Relaxed crystal structures

PdPtIn4 (P4/mmm), relaxed in r2SCAN:
{"group": "P4/mmm", "cell": {"a": 4.525, "c": 6.398}, "sites": [["Pt", "1a", 0, 0, 0], ["Pd", "1d", 0.5, 0.5, 0.5], ["In", "4i", 0, 0.5, 0.2506]]}

PdPtGa4 (P4/mmm), relaxed in r2SCAN:
{"group": "P4/mmm", "cell": {"a": 4.197, "c": 5.909}, "sites": [["Pt", "1a", 0, 0, 0], ["Pd", "1d", 0.5, 0.5, 0.5], ["Ga", "4i", 0, 0.5, 0.2513]]}

PdAuAl4 (P4/mmm), relaxed in r2SCAN:
{"group": "P4/mmm", "cell": {"a": 4.21, "c": 5.973}, "sites": [["Au", "1a", 0, 0, 0], ["Pd", "1d", 0.5, 0.5, 0.5], ["Al", "4i", 0, 0.5, 0.2588]]}

PdAuAl4 (P4/mmm), relaxed in PBE:
{"group": "P4/mmm", "cell": {"a": 4.242, "c": 6.022}, "sites": [["Au", "1a", 0, 0, 0], ["Pd", "1d", 0.5, 0.5, 0.5], ["Al", "4i", 0, 0.5, 0.2595]]}

PdCuAl4 (P4/mmm), relaxed in r2SCAN:
{"group": "P4/mmm", "cell": {"a": 4.1, "c": 5.867}, "sites": [["Cu", "1a", 0, 0, 0], ["Pd", "1d", 0.5, 0.5, 0.5], ["Al", "4i", 0, 0.5, 0.2422]]}

PdAuAl4 (I41/amd), relaxed in r2SCAN:
{"group": "I4_1/amd", "origin": 1, "cell": {"a": 5.951, "c": 11.96}, "sites": [["Au", "4a", 0, 0, 0], ["Pd", "4b", 0, 0, 0.5], ["Al", "16f", 0.259, 0.25, 0.125]]}

PdAuAl4 (R-3m), relaxed in r2SCAN:
{"group": "R-3m", "cell": {"a": 4.216, "c": 20.619}, "sites": [["Au", "3a", 0, 0, 0], ["Pd", "3b", 0, 0, 0.5], ["Al", "6c", 0, 0, 0.128], ["Al", "6c", 0, 0, 0.3776]]}

PdAgAl4 (P4/mmm), relaxed in r2SCAN:
{"group": "P4/mmm", "cell": {"a": 4.213, "c": 6.02}, "sites": [["Ag", "1a", 0, 0, 0], ["Pd", "1d", 0.5, 0.5, 0.5], ["Al", "4i", 0, 0.5, 0.2617]]}
